Relaxed crystal structures

Cs2P2S6 (Immm), relaxed in HSEsol:
{"group": "Immm", "cell": {"a": 7.147, "b": 8.968, "c": 9.481}, "sites": [["Cs", "4g", 0, 0.2611, 0], ["P", "4i", 0, 0, 0.3451], ["S", "4h", 0, 0.1721, 0.5], ["S", "8m", 0.2359, 0, 0.2388]]}

AgPS3 (C2/m), relaxed in HSEsol:
{"group": "C2/m", "cell": {"a": 11.08, "b": 6.876, "c": 7.09, "beta": 127.34}, "sites": [["Ag", "4g", 0, 0.2731, 0], ["P", "4i", 0.653, 0, 0.7149], ["S", "4i", 0.8262, 0, 0.6997], ["S", "4i", 0.7013, 0, 0.0369], ["S", "4h", 0, 0.2756, 0.5]]}

CuPS3 (C2/m), relaxed in HSEsol:
{"group": "C2/m", "cell": {"a": 10.446, "b": 6.426, "c": 7.604, "beta": 125.82}, "sites": [["Cu", "4g", 0, 0.253, 0], ["P", "4i", 0.6447, 0, 0.712], ["S", "4i", 0.8463, 0, 0.7379], ["S", "4i", 0.6595, 0, -0.0115], ["S", "4h", 0, 0.2605, 0.5]]}

Si2P2S (Cmc21), relaxed in HSEsol:
{"group": "Cmc2_1", "cell": {"a": 10.583, "b": 6.285, "c": 5.895}, "sites": [["Si", "8b", 0.1658, 0.162, 0], ["P", "8b", 0.1583, 0.176, 0.3821], ["S", "4a", 0, 0.3173, 0.8729]]}

Si2P2S (Cc), relaxed in HSEsol:
{"group": "Cc", "cell": {"a": 10.863, "b": 6.141, "c": 6.845, "beta": 120.8}, "sites": [["Si", "4a", 0.333, 0.0719, 0], ["Si", "4a", 0.666, 0.0882, 0.0044], ["S", "4a", 0.1314, 0.0875, 0.3732], ["P", "4a", 0.4635, 0.1019, 0.3817], ["P", "4a", 0.8007, 0.0787, 0.3869]]}

Si2P2S (Cc), relaxed in HSEsol:
{"group": "Cc", "cell": {"a": 6.13, "b": 10.838, "c": 6.167, "beta": 108.35}, "sites": [["Si", "4a", 0.0175, 0.415, 0.0029], ["Si", "4a", 0, 0.7464, 0], ["S", "4a", 0.3846, 0.409, 0.1285], ["P", "4a", 0.3606, 0.0785, 0.122], ["P", "4a", 0.3874, 0.7403, 0.1164]]}

CuPS3 (C2221), relaxed in HSEsol:
{"group": "C222_1", "cell": {"a": 13.381, "b": 5.616, "c": 5.169}, "sites": [["Cu", "4a", 0.752, 0, 0], ["P", "4a", 0.0833, 0, 0], ["S", "4b", 0, 0.7796, 0.25], ["S", "8c", 0.1558, 0.2342, 0.2234]]}

CuB2PS6 (C2), relaxed in HSEsol:
{"group": "C2", "cell": {"a": 5.17, "b": 12.884, "c": 4.852, "beta": 89.64}, "sites": [["Cu", "2b", 0, 0.255, 0.5], ["B", "2b", 0, 0.9177, 0.5], ["B", "2a", 0, 0.7593, 0], ["P", "2a", 0, 0.0812, 0], ["S", "4c", 0.7734, 0.0039, 0.2808], ["S", "4c", 0.2717, 0.1679, 0.2161], ["S", "4c", 0.2074, 0.8395, 0.2478]]}

Be2BPS6 (C2), relaxed in HSEsol:
{"group": "C2", "cell": {"a": 5.095, "b": 13.136, "c": 4.866, "beta": 90.9}, "sites": [["Be", "2b", 0, 0.258, 0.5], ["B", "2b", 0, 0.9212, 0.5], ["Be", "2a", 0, 0.763, 0], ["P", "2a", 0, 0.0812, 0], ["S", "4c", 0.7691, 0.0012, 0.2614], ["S", "4c", 0.2485, 0.1698, 0.2376], ["S", "4c", 0.2319, 0.8442, 0.278]]}

Be2BPS6 (C2), relaxed in HSEsol:
{"group": "C2", "cell": {"a": 4.802, "b": 13.197, "c": 5.03, "beta": 90.94}, "sites": [["Be", "2b", 0, 0.2608, 0.5], ["Be", "2a", 0, 0.761, 0], ["B", "2a", 0, 0.421, 0], ["P", "2a", 0, 0.0834, 0], ["S", "4c", 0.2605, 0.0023, 0.7663], ["S", "4c", 0.2516, 0.1667, 0.2594], ["S", "4c", 0.2655, 0.8475, 0.2401]]}

Zn2BPS6 (C2), relaxed in HSEsol:
{"group": "C2", "cell": {"a": 5.611, "b": 13.136, "c": 5.191, "beta": 90.52}, "sites": [["Zn", "2b", 0, 0.255, 0.5], ["B", "2b", 0, 0.9242, 0.5], ["Zn", "2a", 0, 0.7634, 0], ["P", "2a", 0, 0.0734, 0], ["S", "4c", 0.7921, -0.001, 0.2632], ["S", "4c", 0.2363, 0.1551, 0.2214], ["S", "4c", 0.2215, 0.8527, 0.2926]]}

CuB2PS6 (C2), relaxed in HSEsol:
{"group": "C2", "cell": {"a": 5.118, "b": 12.86, "c": 4.91, "beta": 91.34}, "sites": [["Cu", "2a", 0, 0.76, 0], ["B", "2b", 0, 0.9218, 0.5], ["B", "2b", 0, 0.2627, 0.5], ["P", "2a", 0, 0.0845, 0], ["S", "4c", 0.7686, -0.0027, 0.2448], ["S", "4c", 0.2229, 0.1751, 0.2674], ["S", "4c", 0.2566, 0.8467, 0.2979]]}

CuPS3 (C222), relaxed in HSEsol:
{"group": "C222", "cell": {"a": 13.542, "b": 5.093, "c": 5.491}, "sites": [["Cu", "2a", 0, 0, 0], ["Cu", "2c", 0.5, 0, 0.5], ["P", "4e", 0.6668, 0, 0], ["S", "4k", 0.25, 0.25, 0.7731], ["S", "8l", 0.0986, 0.2655, 0.2413]]}
